Relaxed structures from a DFT study of these cases:
- tetrakis(tert-butoxo)hafnium adsorbed on a full inhibitor layer of bis(dimethylamino)dimethylsilane (bound by SiMe2(NMe2)2 → SiC6H17N2* + ½ H2; 1.9 per nm²) on bare Ru(0001)
- the reaction Hf(OtBu)4 → C16H35HfO4* + H* (by C-H scission; Hf(OtBu)4 = tetrakis(tert-butoxo)hafnium) at a full inhibitor layer of bis(dimethylamino)dimethylsilane (bound by SiMe2(NMe2)2 → SiC6H17N2* + ½ H2; 1.9 per nm²) on bare Ru(0001)
- the reaction [C6H17N2Si]* + Hf(OtBu)4 → OtBu* + [C6H17N2Si]Hf(OtBu)3* (Hf(OtBu)4 = tetrakis(tert-butoxo)hafnium) at a full inhibitor layer of bis(dimethylamino)dimethylsilane (bound by SiMe2(NMe2)2 → SiC6H17N2* + ½ H2; 1.9 per nm²) on bare Ru(0001)
- the reaction Hf(OtBu)4 → Hf(OtBu)3* + OtBu* (Hf(OtBu)4 = tetrakis(tert-butoxo)hafnium) at a full inhibitor layer of bis(dimethylamino)dimethylsilane (bound by SiMe2(NMe2)2 → SiC6H17N2* + ½ H2; 1.9 per nm²) on bare Ru(0001)
- tetrakis(tert-butoxo)hafnium adsorbed on a full inhibitor layer of bis(dimethylamino)dimethylsilane (bound by SiMe2(NMe2)2 → SiC6H17N2* + ½ H2; 1.9 per nm²), less one molecule per cell, on bare Ru(0001)
- the reaction Hf(OtBu)4 → C16H35HfO4* + H* (by C-H scission; Hf(OtBu)4 = tetrakis(tert-butoxo)hafnium) at a full inhibitor layer of bis(dimethylamino)dimethylsilane (bound by SiMe2(NMe2)2 → SiC6H17N2* + ½ H2; 1.9 per nm²), less one molecule per cell, on bare Ru(0001)
- the reaction Hf(OtBu)4 → Hf(OtBu)3* + OtBu* (Hf(OtBu)4 = tetrakis(tert-butoxo)hafnium) at a full inhibitor layer of bis(dimethylamino)dimethylsilane (bound by SiMe2(NMe2)2 → SiC6H17N2* + ½ H2; 1.9 per nm²), less one molecule per cell, on bare Ru(0001)
- the reaction [C6H17N2Si]* + Hf(OtBu)4 → OtBu* + [C6H17N2Si]Hf(OtBu)3* (Hf(OtBu)4 = tetrakis(tert-butoxo)hafnium) at a full inhibitor layer of bis(dimethylamino)dimethylsilane (bound by SiMe2(NMe2)2 → SiC6H17N2* + ½ H2; 1.9 per nm²), less one molecule per cell, on bare Ru(0001)

They can include metastable forms and reference structures, such as a clean host or a free molecule. Learned potentials proposed many of the starting structures, and made any amorphous part.

A slab (C34H87HfN6O4Ru100Si3), relaxed in r2SCAN+rVV10 with the first 50 atoms held:
235
Lattice="13.485 0 0 -6.7425 11.6784 0 0 0 32.5" pbc="T T F"
Ru 0 1.557 6
Ru 2.697 1.557 6
Ru 5.394 1.557 6
Ru 8.091 1.557 6
Ru 10.788 1.557 6
Ru -1.349 3.893 6
Ru 1.348 3.893 6
Ru 4.045 3.893 6
Ru 6.742 3.893 6
Ru 9.439 3.893 6
Ru -2.697 6.229 6
Ru 0 6.229 6
Ru 2.697 6.229 6
Ru 5.394 6.229 6
Ru 8.091 6.229 6
Ru -4.046 8.564 6
Ru -1.349 8.564 6
Ru 1.348 8.564 6
Ru 4.045 8.564 6
Ru 6.742 8.564 6
Ru -5.394 10.9 6
Ru -2.697 10.9 6
Ru 0 10.9 6
Ru 2.697 10.9 6
Ru 5.394 10.9 6
Ru 1.348 0.779 8.126
Ru 4.045 0.779 8.126
Ru 6.742 0.779 8.126
Ru 9.439 0.779 8.126
Ru 12.136 0.779 8.126
Ru 0 3.114 8.126
Ru 2.697 3.114 8.126
Ru 5.394 3.114 8.126
Ru 8.091 3.114 8.126
Ru 10.788 3.114 8.126
Ru -1.349 5.45 8.126
Ru 1.348 5.45 8.126
Ru 4.045 5.45 8.126
Ru 6.742 5.45 8.126
Ru 9.439 5.45 8.126
Ru -2.697 7.786 8.126
Ru 0 7.786 8.126
Ru 2.697 7.786 8.126
Ru 5.394 7.786 8.126
Ru 8.091 7.786 8.126
Ru -4.046 10.121 8.126
Ru -1.349 10.121 8.126
Ru 1.348 10.121 8.126
Ru 4.045 10.121 8.126
Ru 6.742 10.121 8.126
Ru 2.692 1.556 10.25
Ru 5.393 1.56 10.249
Ru 8.086 1.555 10.238
Ru 2.704 6.22 10.25
Ru 8.087 6.224 10.248
Ru -1.35 8.583 10.215
Ru 6.744 8.566 10.249
Ru -5.398 10.905 10.235
Ru 2.697 10.901 10.247
Ru 5.393 10.901 10.243
Ru -0.009 1.562 10.271
Ru 10.802 1.56 10.254
Ru -1.343 3.881 10.253
Ru 1.344 3.887 10.262
Ru 4.055 3.892 10.259
Ru 6.729 3.9 10.272
Ru 9.444 3.892 10.254
Ru -2.702 6.229 10.259
Ru 0.003 6.23 10.254
Ru 5.397 6.218 10.252
Ru -4.044 8.562 10.254
Ru 1.347 8.561 10.258
Ru 4.042 8.565 10.257
Ru -2.682 10.902 10.252
Ru -0.012 10.897 10.253
Ru 4.045 0.748 12.29
Ru 6.745 0.732 12.287
Ru 1.395 0.776 12.282
Ru 9.406 0.755 12.268
Ru 2.679 3.091 12.278
Ru 8.097 3.111 12.265
Ru 10.736 3.103 12.345
Ru -1.358 5.435 12.285
Ru 1.352 5.473 12.277
Ru 9.442 5.468 12.283
Ru -2.709 7.792 12.331
Ru 0.001 7.787 12.319
Ru 2.682 7.797 12.295
Ru 5.384 7.824 12.274
Ru 8.118 7.816 12.277
Ru -4.083 10.143 12.285
Ru 1.382 10.134 12.299
Ru 4.024 10.089 12.29
Ru 6.766 10.089 12.277
Ru 12.139 0.723 12.367
Ru 0.014 3.129 12.409
Ru 5.392 3.093 12.37
Ru 4.013 5.466 12.356
Ru 6.771 5.493 12.38
Ru -1.342 10.119 12.415
C -1.365 8.672 14.003
H -0.492 7.89 14.131
H -2.313 7.999 14.165
C 10.385 2.887 14.466
H -1.501 5.001 14.48
C 3.841 5.564 14.511
H 5.605 7.569 14.536
H 0.838 0.386 14.61
N 12.203 0.539 14.631
H 7.557 2.752 14.643
N 5.462 3.066 14.625
N 6.756 5.759 14.641
H 6.568 1.297 14.731
H 9.548 2.226 14.724
N -0.214 3.305 14.722
H 7.359 7.783 14.744
H 4.437 10.369 14.716
H 4.362 1.281 14.843
H 3.384 2.756 14.776
H 0.214 5.371 14.826
H -3.594 10.305 14.751
H 6.722 10.541 14.798
H 10.137 0.107 14.911
H 10.177 3.86 14.921
H 2.937 5.055 14.854
H 8.83 6.036 14.864
H 3.748 6.6 14.859
C 6.499 7.164 15.033
C 6.65 2.334 15.079
H 8.292 4.371 15.09
C -0.611 4.69 15.056
H 2.086 8.818 15.088
H 1.315 11.238 15.119
C 6.715 11.601 15.091
Si 11.915 2.223 15.172
C 4.303 2.328 15.168
H 1.743 3.803 15.243
Si 5.343 4.782 15.178
C 4.368 11.372 15.167
H 1.424 2.072 15.257
C 8.035 5.403 15.285
C 1.008 3.044 15.501
Si -1.154 9.2 15.808
C -3.547 10.536 15.822
H 1.168 7.641 16.032
C 1.547 8.664 16.039
H -3.975 11.539 15.954
H -0.861 4.788 16.122
H 6.35 7.249 16.119
C 0.948 10.985 16.129
H 6.736 2.331 16.175
N 0.47 9.623 16.208
H -6.667 11.66 16.184
H 4.294 2.35 16.269
N -2.176 10.515 16.292
H 4.455 11.265 16.258
H 6.892 0 16.38
H 7.988 5.565 16.37
H -4.196 9.825 16.362
H 0.817 3.108 16.58
H -2.594 7.324 16.579
H -0.898 6.858 16.676
C -1.591 7.685 16.832
H 1.773 11.134 16.839
H 2.274 8.748 16.862
C 11.875 2.152 17.063
C 5.481 4.717 17.052
H 6.579 9.3 17.138
H 1.803 5.587 17.336
H 10.93 1.702 17.381
H 6.304 4.094 17.414
H -0.802 1.577 17.522
H -1.584 3.158 17.491
H 4.561 4.347 17.504
H 5.632 5.718 17.464
H 8.141 7.409 17.644
C -2.1 10.929 17.683
H 4.33 0.299 17.785
H -1.577 7.925 17.9
C 6.738 9.684 18.148
H -5.913 10.39 18.119
H -1.081 10.835 18.059
H 0.289 5.266 18.211
H 2.762 3.459 18.285
C 1.271 5.74 18.279
H -2.757 10.329 18.336
H 1.126 6.814 18.421
H 5.836 10.219 18.458
H 3.277 10.954 18.561
C 8.266 7.766 18.668
H -4.329 8.398 18.699
H 1.063 9.676 18.734
O 5.917 7.651 19.103
C 7.03 8.54 19.113
C 2.29 3.661 19.248
H 1.337 3.127 19.28
H 8.425 6.904 19.319
C 2.077 5.161 19.434
O 3.346 5.796 19.45
C 3.182 11.195 19.622
H 9.374 0.455 19.717
C 1.051 9.88 19.807
H 2.936 3.271 20.038
H 0.458 10.782 19.98
H 4.184 11.338 20.035
O 3.185 8.865 20.114
Hf 4.31 7.319 20.159
H 0.559 9.045 20.311
C 2.465 10.061 20.348
C 7.227 9.083 20.527
H -5.409 9.769 20.569
H 0.38 4.978 20.787
C 1.372 5.435 20.762
H 1.256 6.513 20.908
H 6.335 9.629 20.853
H 7.403 8.264 21.227
H 1.96 5.032 21.591
C 2.439 10.312 21.853
O 4.79 6.982 21.983
H 1.905 11.236 22.085
H 3.458 10.393 22.238
H 1.942 9.485 22.363
H 5.819 4.672 22.732
H 4.056 4.606 22.867
C 4.963 5.014 23.316
C 4.906 6.539 23.319
H 7.054 6.771 23.337
H 2.774 6.64 23.647
H 6.162 8.213 23.85
C 6.189 7.123 23.903
C 3.689 7.034 24.094
H 3.645 8.124 24.065
H 5.055 4.622 24.331
H 6.314 6.827 24.946
H 3.732 6.715 25.137

A slab (C34H87HfN6O4Ru100Si3), relaxed in r2SCAN+rVV10 with the first 50 atoms held:
235
Lattice="13.485 0 0 -6.7425 11.6784 0 0 0 32.5" pbc="T T F"
Ru 0 1.557 6
Ru 2.697 1.557 6
Ru 5.394 1.557 6
Ru 8.091 1.557 6
Ru 10.788 1.557 6
Ru -1.349 3.893 6
Ru 1.348 3.893 6
Ru 4.045 3.893 6
Ru 6.742 3.893 6
Ru 9.439 3.893 6
Ru -2.697 6.229 6
Ru 0 6.229 6
Ru 2.697 6.229 6
Ru 5.394 6.229 6
Ru 8.091 6.229 6
Ru -4.046 8.564 6
Ru -1.349 8.564 6
Ru 1.348 8.564 6
Ru 4.045 8.564 6
Ru 6.742 8.564 6
Ru -5.394 10.9 6
Ru -2.697 10.9 6
Ru 0 10.9 6
Ru 2.697 10.9 6
Ru 5.394 10.9 6
Ru 1.348 0.779 8.126
Ru 4.045 0.779 8.126
Ru 6.742 0.779 8.126
Ru 9.439 0.779 8.126
Ru 12.136 0.779 8.126
Ru 0 3.114 8.126
Ru 2.697 3.114 8.126
Ru 5.394 3.114 8.126
Ru 8.091 3.114 8.126
Ru 10.788 3.114 8.126
Ru -1.349 5.45 8.126
Ru 1.348 5.45 8.126
Ru 4.045 5.45 8.126
Ru 6.742 5.45 8.126
Ru 9.439 5.45 8.126
Ru -2.697 7.786 8.126
Ru 0 7.786 8.126
Ru 2.697 7.786 8.126
Ru 5.394 7.786 8.126
Ru 8.091 7.786 8.126
Ru -4.046 10.121 8.126
Ru -1.349 10.121 8.126
Ru 1.348 10.121 8.126
Ru 4.045 10.121 8.126
Ru 6.742 10.121 8.126
Ru 2.693 1.556 10.248
Ru 5.394 1.56 10.25
Ru 8.087 1.554 10.239
Ru 2.705 6.222 10.249
Ru 8.087 6.225 10.249
Ru -1.35 8.584 10.214
Ru -5.398 10.906 10.238
Ru 2.698 10.901 10.245
Ru 5.393 10.903 10.245
Ru -0.01 1.561 10.27
Ru 10.801 1.559 10.254
Ru -1.344 3.88 10.254
Ru 1.346 3.888 10.256
Ru 4.057 3.891 10.261
Ru 6.728 3.902 10.272
Ru 9.443 3.891 10.257
Ru -2.702 6.226 10.253
Ru 0.001 6.232 10.253
Ru 5.399 6.219 10.252
Ru -4.048 8.564 10.251
Ru 1.347 8.561 10.261
Ru 4.041 8.566 10.258
Ru 6.743 8.568 10.25
Ru -2.682 10.901 10.254
Ru -0.014 10.895 10.253
Ru 6.745 0.726 12.284
Ru 1.394 0.771 12.281
Ru 4.042 0.753 12.295
Ru 9.4 0.763 12.267
Ru 2.688 3.086 12.275
Ru 8.1 3.107 12.266
Ru -1.358 5.442 12.276
Ru 1.352 5.476 12.272
Ru 9.443 5.468 12.283
Ru -2.713 7.788 12.323
Ru -0.002 7.789 12.324
Ru 2.682 7.798 12.297
Ru 5.382 7.824 12.276
Ru 8.117 7.821 12.277
Ru -4.087 10.147 12.289
Ru 1.383 10.134 12.304
Ru 4.024 10.086 12.287
Ru 6.763 10.099 12.283
Ru 12.133 0.735 12.372
Ru 0.022 3.13 12.392
Ru 5.403 3.085 12.377
Ru 10.743 3.119 12.36
Ru 4.015 5.459 12.351
Ru 6.774 5.497 12.382
Ru -1.348 10.116 12.42
C -1.408 8.655 13.992
H -0.535 7.871 14.125
H -2.362 7.969 14.133
H 7.693 2.925 14.527
C 10.498 3.088 14.511
C 3.838 5.502 14.498
H 5.508 7.545 14.507
N 12.106 0.592 14.636
N 5.584 3.049 14.635
H -1.212 5.086 14.59
N 6.75 5.793 14.649
H 0.702 0.152 14.737
N -0.079 3.277 14.679
H 7.255 7.846 14.703
H 4.122 10.557 14.726
H 9.984 0.412 14.773
H 6.858 1.385 14.751
H 9.614 2.536 14.843
H 0.545 5.295 14.765
H 6.375 10.44 14.839
H 4.633 1.184 14.864
H 10.408 4.106 14.905
H 2.956 4.967 14.855
H 8.806 6.174 14.875
H 3.722 6.529 14.866
H -3.629 10.33 14.869
C 6.857 2.443 15.042
H 3.554 2.582 14.98
H 1.954 3.539 14.995
C 6.426 7.194 15.005
H 1.582 10.461 14.992
H 1.446 1.861 15.078
C -0.31 4.682 15.074
C 4.144 11.583 15.122
C 4.534 2.208 15.248
Si 11.989 2.302 15.175
H 8.352 4.502 15.206
Si 5.364 4.764 15.154
C 6.5 11.485 15.158
C 1.166 2.875 15.348
C 8.038 5.53 15.324
H 1.75 7.966 15.335
Si -1.256 9.1 15.829
C -3.495 10.648 15.91
H 2.917 0.015 15.972
C 1.119 10.496 15.996
H 0.452 11.358 16.022
H 7.018 2.511 16.13
H 6.276 7.298 16.09
H -0.427 4.775 16.164
H 4.134 11.528 16.219
H 4.645 2.178 16.341
C 1.264 8.126 16.313
N 0.39 9.286 16.303
N -2.105 10.533 16.308
H 6.541 11.509 16.256
H 1.09 2.974 16.438
H 7.965 5.765 16.395
H -1.647 6.663 16.39
H -4.172 10.051 16.547
H 0.707 7.222 16.569
H -3.058 7.661 16.701
H 1.92 10.648 16.733
C -1.965 7.635 16.773
C 5.422 4.732 17.031
C 12.033 2.236 17.066
H 2.055 8.253 17.064
H 4.494 8.95 17.303
H 11.099 1.807 17.437
H 4.538 4.231 17.429
H 5.393 5.765 17.397
H -0.628 1.653 17.487
H -1.387 3.245 17.483
H 6.297 4.246 17.466
H 6.239 9.085 17.597
H 2.41 5.095 17.664
C -1.913 10.99 17.676
H 4.566 0.373 17.76
H -1.701 7.688 17.834
H 8.422 3.94 17.894
C 5.251 9.339 17.989
H 5.165 10.428 18.019
H -0.873 10.866 17.98
H 3.003 2.668 18.13
H 0.793 4.851 18.351
H -2.546 10.441 18.394
C 1.829 5.107 18.59
H 8.506 6.36 18.614
H 1.424 2.344 18.866
H 9.789 3.429 18.887
C 8.713 3.609 18.894
H 1.847 6.125 18.987
C 2.435 2.708 19.063
H 8.201 2.669 19.112
O 5.149 7.34 19.295
H 2.909 8.747 19.284
H 10.018 5.966 19.447
C 5.067 8.756 19.385
C 2.408 4.132 19.614
C 8.933 6.018 19.56
H 2.913 2.041 19.783
O 3.736 4.514 19.908
C 8.347 4.66 19.94
H 7.151 8.962 19.91
C 3.695 9.125 19.941
O 6.938 4.774 19.996
H 3.582 10.209 20.023
Hf 5.243 5.666 20.27
H 8.7 6.758 20.33
C 6.176 9.25 20.311
H 6.15 10.337 20.411
H 0.561 3.885 20.728
C 1.597 4.183 20.906
H 3.566 8.687 20.933
H 9.932 4.128 21.327
C 8.845 4.229 21.317
H 1.602 5.197 21.31
H 6.062 8.804 21.302
H 8.403 3.27 21.592
H 2.031 3.511 21.647
H 8.557 4.97 22.065
O 5.144 6.171 22.111
H 3.361 7.638 23.387
H 3.117 5.14 23.462
C 4.985 6.22 23.516
H 4.963 8.381 23.538
H 4.544 4.11 23.644
H 7.011 6.91 23.806
C 4.093 5.058 23.942
H 6.823 5.15 23.884
C 4.335 7.553 23.873
C 6.365 6.103 24.156
H 3.95 5.051 25.024
H 4.193 7.64 24.952
H 6.297 6.158 25.244

A slab (C34H87HfN6O4Ru100Si3), relaxed in r2SCAN+rVV10 with the first 50 atoms held:
235
Lattice="13.485 0 0 -6.7425 11.6784 0 0 0 32.5" pbc="T T F"
Ru 0 1.557 6
Ru 2.697 1.557 6
Ru 5.394 1.557 6
Ru 8.091 1.557 6
Ru 10.788 1.557 6
Ru -1.349 3.893 6
Ru 1.348 3.893 6
Ru 4.045 3.893 6
Ru 6.742 3.893 6
Ru 9.439 3.893 6
Ru -2.697 6.229 6
Ru 0 6.229 6
Ru 2.697 6.229 6
Ru 5.394 6.229 6
Ru 8.091 6.229 6
Ru -4.046 8.564 6
Ru -1.349 8.564 6
Ru 1.348 8.564 6
Ru 4.045 8.564 6
Ru 6.742 8.564 6
Ru -5.394 10.9 6
Ru -2.697 10.9 6
Ru 0 10.9 6
Ru 2.697 10.9 6
Ru 5.394 10.9 6
Ru 1.348 0.779 8.126
Ru 4.045 0.779 8.126
Ru 6.742 0.779 8.126
Ru 9.439 0.779 8.126
Ru 12.136 0.779 8.126
Ru 0 3.114 8.126
Ru 2.697 3.114 8.126
Ru 5.394 3.114 8.126
Ru 8.091 3.114 8.126
Ru 10.788 3.114 8.126
Ru -1.349 5.45 8.126
Ru 1.348 5.45 8.126
Ru 4.045 5.45 8.126
Ru 6.742 5.45 8.126
Ru 9.439 5.45 8.126
Ru -2.697 7.786 8.126
Ru 0 7.786 8.126
Ru 2.697 7.786 8.126
Ru 5.394 7.786 8.126
Ru 8.091 7.786 8.126
Ru -4.046 10.121 8.126
Ru -1.349 10.121 8.126
Ru 1.348 10.121 8.126
Ru 4.045 10.121 8.126
Ru 6.742 10.121 8.126
Ru 5.389 1.558 10.241
Ru 8.078 1.561 10.235
Ru 10.804 1.56 10.245
Ru 9.442 3.89 10.242
Ru -0.007 6.232 10.244
Ru 5.397 6.22 10.245
Ru -4.043 8.561 10.246
Ru 1.358 8.566 10.242
Ru 4.049 8.563 10.236
Ru 6.742 8.568 10.241
Ru -2.705 10.895 10.25
Ru -0.004 10.9 10.247
Ru 2.69 10.888 10.231
Ru -0.012 1.56 10.309
Ru 2.681 1.561 10.254
Ru -1.342 3.883 10.252
Ru 1.34 3.889 10.263
Ru 4.054 3.891 10.257
Ru 6.731 3.897 10.266
Ru -2.701 6.226 10.253
Ru 2.706 6.247 10.26
Ru 8.083 6.226 10.259
Ru -1.353 8.558 10.254
Ru -5.381 10.892 10.251
Ru 5.395 10.914 10.272
Ru 1.364 0.761 12.322
Ru 4.039 0.792 12.261
Ru 6.754 0.756 12.269
Ru 9.401 0.761 12.256
Ru 2.679 3.095 12.275
Ru 8.094 3.113 12.262
Ru 10.734 3.154 12.319
Ru 1.35 5.448 12.254
Ru 4.022 5.419 12.321
Ru -1.36 5.473 12.273
Ru 9.429 5.466 12.28
Ru -2.726 7.761 12.296
Ru 0.017 7.795 12.307
Ru 5.391 7.801 12.288
Ru 8.096 7.79 12.268
Ru -1.372 10.134 12.307
Ru 4.026 10.115 12.29
Ru 6.745 10.12 12.301
Ru 1.343 10.165 12.279
Ru 12.072 0.761 12.396
Ru -0.006 3.141 12.414
Ru 5.398 3.064 12.376
Ru 6.763 5.467 12.377
Ru 2.605 7.832 12.445
Ru -4.088 10.135 12.368
H 4.014 8.583 13.34
H -2.157 10.602 14.042
C 1.568 7.607 14.346
H 0.432 7.704 14.292
C -4.873 10.679 14.324
H 1.753 0.112 14.411
H 9.483 0.937 14.371
C 10.341 3.408 14.421
C 3.809 5.267 14.437
H -5.894 10.247 14.414
H -1.243 5.242 14.504
H 1.697 6.537 14.532
H 5.408 7.354 14.459
H -2.531 7.553 14.468
H -0.781 9.502 14.548
N 11.606 0.793 14.714
N 5.499 2.902 14.654
H 9.4 2.96 14.741
N -0.264 3.345 14.724
H 10.329 4.453 14.742
N 6.675 5.658 14.676
H 7.142 7.708 14.671
H 3.382 10.979 14.689
H 4.395 1.114 14.768
H 6.675 1.161 14.766
H 3.411 2.572 14.805
H 7.593 2.657 14.757
H 2.927 4.715 14.765
H 3.651 6.29 14.755
H 0.482 5.303 14.92
H 8.723 6.012 14.948
C -1.61 10.104 14.917
C 10.22 0.354 14.957
C 6.322 7.054 14.987
H 1.289 10.212 14.956
C 6.688 2.194 15.144
C -0.446 4.766 15.097
H 5.61 10.549 15.068
H 1.151 1.856 15.199
C 4.342 2.137 15.158
Si 11.71 2.513 15.194
H 1.754 3.508 15.221
Si 5.313 4.607 15.177
H 8.219 4.367 15.341
C 7.929 5.406 15.403
H 3.95 8.837 15.39
H -0.015 0.174 15.476
C 0.905 2.878 15.476
C -2.387 7.893 15.528
H -1.196 10.948 15.472
C 5.688 11.549 15.507
C 1.883 8.252 15.735
N -2.529 9.314 15.69
H -1.386 7.56 15.829
C 1.305 9.656 15.903
Si -4.053 10.106 15.929
H 9.941 0.473 16.017
H 6.156 7.2 16.063
H -3.127 7.361 16.125
C 3.358 8.288 16.123
H 6.717 2.166 16.244
H -0.705 4.886 16.161
H 3.762 7.284 16.236
H 4.345 2.085 16.255
H 0.29 9.582 16.284
H 7.827 5.682 16.462
H 0.744 2.955 16.559
H 8.28 7.953 16.562
H 1.889 10.228 16.626
H 5.345 11.505 16.551
O 1.24 7.404 16.705
C 8.293 8.984 16.909
H 7.262 9.348 16.879
H 1.171 0.508 16.983
N -3.606 11.44 16.966
C 11.674 2.502 17.085
C 5.316 4.599 17.06
H 3.445 8.791 17.092
H 10.699 2.147 17.43
H 4.337 4.274 17.419
C 2.103 0.588 17.542
H -1.05 1.869 17.549
H -1.684 3.51 17.487
H 6.076 3.96 17.518
H 5.461 5.609 17.453
H -1.711 10.694 17.49
H 2.394 1.648 17.554
H -3.28 6.005 17.726
C -2.457 11.401 17.848
H 4.752 0.717 17.927
H -4.871 8.982 17.953
H -2.486 8.42 18.246
Hf 0.929 6.826 18.514
H 1.886 0.303 18.586
C -3.255 5.821 18.801
O -0.931 6.357 18.791
H 1.703 10.744 18.818
H 0.933 2.81 18.914
H -2.739 11.1 18.87
H 10.414 4.756 18.96
O 1.981 5.24 18.964
H 3.426 3.003 19.06
H 9.252 6.071 19.219
C -2.425 8.144 19.301
C -2.153 6.652 19.451
H 3.726 9.482 19.543
O 1.365 8.263 19.693
H 0.189 10.625 19.728
H -3.358 8.429 19.794
H -1.61 8.713 19.756
C 1.278 10.645 19.819
C 0.84 3.337 19.865
H -0.106 3.884 19.858
C 3.334 3.556 19.996
C 2.007 4.305 20.039
H 4.167 4.257 20.063
H 1.562 11.521 20.407
C 1.779 9.364 20.479
C 3.304 9.359 20.543
H 0.815 2.598 20.669
H 3.404 2.844 20.822
C -2.015 6.285 20.927
H -1.765 5.228 21.035
H 3.66 8.412 20.955
H 3.67 10.173 21.173
C 1.877 5.065 21.358
H 0.925 5.602 21.398
H -1.223 6.881 21.387
H 2.688 5.791 21.453
H -2.946 6.477 21.464
H 0.083 9.198 21.803
C 1.173 9.202 21.869
H 1.916 4.385 22.212
H 1.497 8.259 22.314
H 1.477 10.02 22.525
